Relaxed structures: Immm RbO(011) on P3221 SiO2(10-10)

3 cells of RbO(011) on 2 of SiO2(10-10), with [11-1] along [1-210]; the film is strained by −3.4% and −5.0% in the plane and +4.2% along its normal. The learned potential PET-MAD placed the film on the substrate, for up to three pairs of terminations. DFT then relaxed up to 6 Å on each side of the interface, with the rest of the substrate held and the rest of the film rigid, and the same atoms of each slab alone.

The interface (84 O, 24 Rb and 30 Si atoms), relaxed in r2SCAN+rVV10:
138
Lattice="4.874 0 0 0 10.7655 0 0 0 53.76" pbc="T T F"
O 4.473 4.505 6.667
O 4.473 9.888 6.667
Si 4.843 3.753 7.918
Si 4.843 9.136 7.918
O 4.135 2.419 8.46
O 4.135 7.802 8.46
O 1.075 4.196 9.014
O 1.075 9.578 9.014
O 2.128 1.178 9.604
O 2.128 6.56 9.604
Si 3.595 1.794 9.85
Si 3.595 7.177 9.85
Si 1.16 5.38 10.126
Si 1.16 10.763 10.126
O 4.555 0.599 10.356
O 4.555 5.982 10.356
O 3.562 2.972 10.952
O 3.562 8.355 10.952
O 1.696 4.76 11.509
O 1.696 10.143 11.509
Si 2.619 3.579 12.112
Si 2.619 8.961 12.112
O 1.676 2.396 12.677
O 1.676 7.778 12.677
O 3.544 4.193 13.277
O 3.544 9.575 13.277
O 4.529 1.19 13.845
O 4.529 6.573 13.845
Si 1.132 1.794 14.071
Si 1.132 7.177 14.071
Si 3.569 0 14.371
Si 3.569 5.383 14.371
O 2.092 0.604 14.597
O 2.092 5.987 14.597
O 1.107 2.984 15.166
O 1.107 8.367 15.166
O 4.112 4.779 15.764
O 4.112 10.161 15.764
Si 0.173 3.588 16.332
Si 0.173 8.971 16.332
O 4.112 2.398 16.9
O 4.112 7.781 16.9
O 1.107 4.193 17.498
O 1.107 9.575 17.498
O 2.092 1.19 18.067
O 2.092 6.573 18.067
Si 3.569 1.794 18.292
Si 3.569 7.177 18.292
Si 1.132 0 18.593
Si 1.132 5.383 18.593
O 4.529 0.604 18.818
O 4.529 5.987 18.818
O 3.544 2.984 19.387
O 3.544 8.367 19.387
O 1.675 4.779 19.985
O 1.675 10.161 19.985
Si 2.61 3.588 20.553
Si 2.61 8.971 20.553
O 1.675 2.398 21.121
O 1.675 7.781 21.121
O 3.544 4.193 21.719
O 3.544 9.575 21.719
O 4.529 1.19 22.288
O 4.529 6.573 22.288
Si 1.132 1.794 22.513
Si 1.132 7.177 22.513
Si 3.564 5.4 22.789
Si 3.586 10.73 22.844
O 2.082 5.978 23.03
O 2.121 0.631 23.075
O 1.03 3.002 23.552
O 1.145 8.394 23.622
O 4.187 4.905 24.172
O 4.041 9.98 24.217
Si 0.225 3.721 24.733
Si 0.316 9.01 24.894
O 3.99 2.767 25.462
O 1.406 4.262 25.671
O 4.858 7.718 25.796
O 1.018 10.056 25.958
Si 1.08 0.887 26.307
O 3.404 5.887 26.684
Si 2.157 4.936 26.922
O 2.544 1.055 27.013
Si 3.555 2.308 26.956
Si 4.595 6.896 27.212
O 0.06 1.576 27.504
O 0.98 5.809 27.629
O 2.846 3.599 27.706
O 4.294 7.793 28.448
Rb 3.897 10.296 29.71
Rb 0.61 3.389 29.927
Rb 2.049 7.064 29.976
O 3.091 2.235 30.819
O 1.419 9.544 31.002
O 4.594 5.766 31.075
O 4.009 1.825 31.84
O 2.331 9.109 32.025
O 0.644 5.351 32.09
Rb 1.524 0.885 32.577
Rb 3.047 4.295 32.636
Rb 4.719 7.991 32.571
Rb 3.974 1.816 34.948
Rb 2.34 9.006 34.938
Rb 0.714 5.423 34.959
O 1.529 0.755 35.579
O 3.154 4.344 35.579
O 4.779 7.932 35.579
O 2.422 0.379 36.735
O 4.047 3.967 36.735
O 0.797 7.556 36.735
Rb 1.614 2.884 37.361
Rb 3.238 6.472 37.361
Rb 4.863 10.061 37.361
Rb 2.486 0.344 39.688
Rb 4.111 3.932 39.688
Rb 0.861 7.521 39.688
O 1.674 2.845 40.31
O 3.299 6.433 40.31
O 0.049 10.022 40.31
O 2.567 2.468 41.466
O 4.191 6.056 41.466
O 0.942 9.645 41.466
Rb 0.134 1.384 42.092
Rb 1.758 4.973 42.092
Rb 3.383 8.561 42.092
Rb 2.63 2.431 44.412
Rb 4.255 6.019 44.412
Rb 1.006 9.608 44.412
O 0.184 1.374 45.062
O 1.809 4.962 45.062
O 3.434 8.551 45.062
O 1.126 0.95 46.165
O 2.751 4.538 46.165
O 4.375 8.127 46.165
Rb 0.317 3.471 46.842
Rb 1.942 7.06 46.842
Rb 3.566 10.649 46.842

The strained slab of Immm RbO(011) alone (24 O and 24 Rb atoms), relaxed in r2SCAN+rVV10:
48
Lattice="4.874 0 0 0 10.7655 0 0 0 30.24" pbc="T T F"
Rb 0.543 3.415 6.808
Rb 2.168 7.001 6.805
Rb 3.796 10.595 6.803
O 2.971 2.358 7.506
O 4.595 5.944 7.506
O 1.349 9.534 7.498
O 3.949 1.915 8.557
O 0.699 5.504 8.558
O 2.328 9.093 8.551
Rb 1.487 0.862 9.247
Rb 4.739 8.044 9.245
Rb 3.111 4.453 9.252
Rb 3.963 1.867 11.557
Rb 0.712 5.456 11.555
Rb 2.338 9.043 11.556
O 1.526 0.794 12.177
O 3.151 4.382 12.177
O 4.775 7.971 12.177
O 2.419 0.417 13.332
O 4.044 4.005 13.332
O 0.794 7.594 13.332
Rb 1.61 2.922 13.959
Rb 3.235 6.51 13.959
Rb 4.86 10.099 13.959
Rb 2.482 0.382 16.285
Rb 4.107 3.971 16.285
Rb 0.858 7.559 16.285
O 1.671 2.883 16.908
O 3.295 6.471 16.908
O 0.046 10.06 16.908
O 2.563 2.506 18.063
O 4.188 6.095 18.063
O 0.939 9.683 18.063
Rb 0.13 1.423 18.69
Rb 1.755 5.011 18.69
Rb 3.38 8.6 18.69
Rb 2.627 2.469 21.009
Rb 4.252 6.057 21.009
Rb 1.002 9.646 21.009
O 0.181 1.412 21.66
O 1.806 5 21.66
O 3.43 8.589 21.66
O 1.123 0.988 22.762
O 2.747 4.577 22.762
O 4.372 8.165 22.762
Rb 0.314 3.51 23.44
Rb 1.938 7.098 23.44
Rb 3.563 10.687 23.44

The interface (84 O, 24 Rb and 30 Si atoms), relaxed in r2SCAN+rVV10:
138
Lattice="4.874 0 0 0 10.7655 0 0 0 53.76" pbc="T T F"
O 0.984 3.945 6.78
O 0.984 9.328 6.78
O 2.753 0.761 7.019
O 2.753 6.143 7.019
Si 1.468 5.165 7.57
Si 1.468 10.547 7.57
Si 3.839 1.584 7.788
Si 3.839 6.967 7.788
O 0.406 1.032 7.876
O 0.406 6.415 7.876
O 3.558 2.802 8.732
O 3.558 8.185 8.732
O 1.97 4.863 9.134
O 1.97 10.246 9.134
Si 2.636 3.586 9.829
Si 2.636 8.969 9.829
O 1.626 2.47 10.404
O 1.626 7.852 10.404
O 3.572 4.16 11.016
O 3.572 9.543 11.016
O 4.532 1.18 11.539
O 4.532 6.563 11.539
Si 1.129 1.802 11.784
Si 1.129 7.185 11.784
Si 3.569 0 12.085
Si 3.569 5.383 12.085
O 2.092 0.604 12.31
O 2.092 5.987 12.31
O 1.107 2.984 12.879
O 1.107 8.367 12.879
O 4.112 4.779 13.477
O 4.112 10.161 13.477
Si 0.173 3.588 14.045
Si 0.173 8.971 14.045
O 4.112 2.398 14.613
O 4.112 7.781 14.613
O 1.107 4.193 15.211
O 1.107 9.575 15.211
O 2.092 1.19 15.78
O 2.092 6.573 15.78
Si 3.569 1.794 16.006
Si 3.569 7.177 16.006
Si 1.132 0 16.306
Si 1.132 5.383 16.306
O 4.529 0.604 16.532
O 4.529 5.987 16.532
O 3.544 2.984 17.1
O 3.544 8.367 17.1
O 1.675 4.779 17.698
O 1.675 10.161 17.698
Si 2.61 3.588 18.266
Si 2.61 8.971 18.266
O 1.675 2.398 18.834
O 1.675 7.781 18.834
O 3.544 4.193 19.432
O 3.544 9.575 19.432
O 4.529 1.19 20.001
O 4.529 6.573 20.001
Si 1.132 1.794 20.227
Si 1.132 7.177 20.227
Si 3.569 0 20.527
Si 3.569 5.383 20.527
O 2.092 0.604 20.753
O 2.092 5.987 20.753
O 1.107 2.984 21.321
O 1.107 8.367 21.321
O 4.092 4.744 21.916
O 4.103 10.168 21.922
Si 0.228 3.629 22.516
Si 0.166 8.97 22.47
O 4.118 7.778 23.031
O 4.256 2.395 23.172
O 1.168 4.341 23.612
O 1.104 9.609 23.619
O 2.04 1.271 24.035
O 2.132 6.716 24.347
Si 3.512 1.827 24.474
Si 3.636 7.266 24.492
Si 1.158 0.062 24.659
Si 1.197 5.463 24.798
O 4.407 0.434 25.016
O 4.583 6.07 25.01
O 3.753 8.542 25.485
O 3.466 2.87 25.665
O 1.938 10.364 25.98
O 1.756 4.833 26.156
Si 3.478 9.917 26.285
Si 2.292 3.38 26.774
O 4.058 10.158 27.672
O 2.801 3.463 28.239
Rb 0.469 4.446 29.633
Rb 2.445 0.969 29.658
Rb 4.094 8.258 29.791
O 3.138 5.773 30.737
O 4.834 1.995 30.806
O 1.647 9.222 30.761
O 0.866 2.474 31.814
O 4.092 6.133 31.755
O 2.582 9.643 31.778
Rb 3.246 3.568 32.323
Rb 1.619 7.132 32.439
Rb 0.102 10.675 32.43
Rb 0.913 2.519 34.728
Rb 4.155 6.096 34.735
Rb 2.549 9.694 34.742
O 0.101 -0.001 35.369
O 3.351 3.588 35.369
O 1.726 7.176 35.369
O 0.994 0.376 36.524
O 4.243 3.965 36.524
O 2.619 7.553 36.524
Rb 3.435 1.46 37.151
Rb 1.81 5.048 37.151
Rb 0.186 8.636 37.151
Rb 1.058 0.411 39.477
Rb 4.307 3.999 39.477
Rb 2.682 7.588 39.477
O 3.495 1.499 40.1
O 1.871 5.087 40.1
O 0.246 8.676 40.1
O 4.388 1.875 41.255
O 2.763 5.464 41.255
O 1.139 9.052 41.255
Rb 1.955 2.959 41.882
Rb 0.33 6.547 41.882
Rb 3.579 10.136 41.882
Rb 4.451 1.913 44.202
Rb 2.827 5.501 44.202
Rb 1.202 9.089 44.202
O 2.006 2.969 44.852
O 0.381 6.558 44.852
O 3.63 10.146 44.852
O 2.947 3.393 45.954
O 1.323 6.982 45.954
O 4.572 10.57 45.954
Rb 2.138 0.872 46.632
Rb 0.513 4.46 46.632
Rb 3.763 8.049 46.632
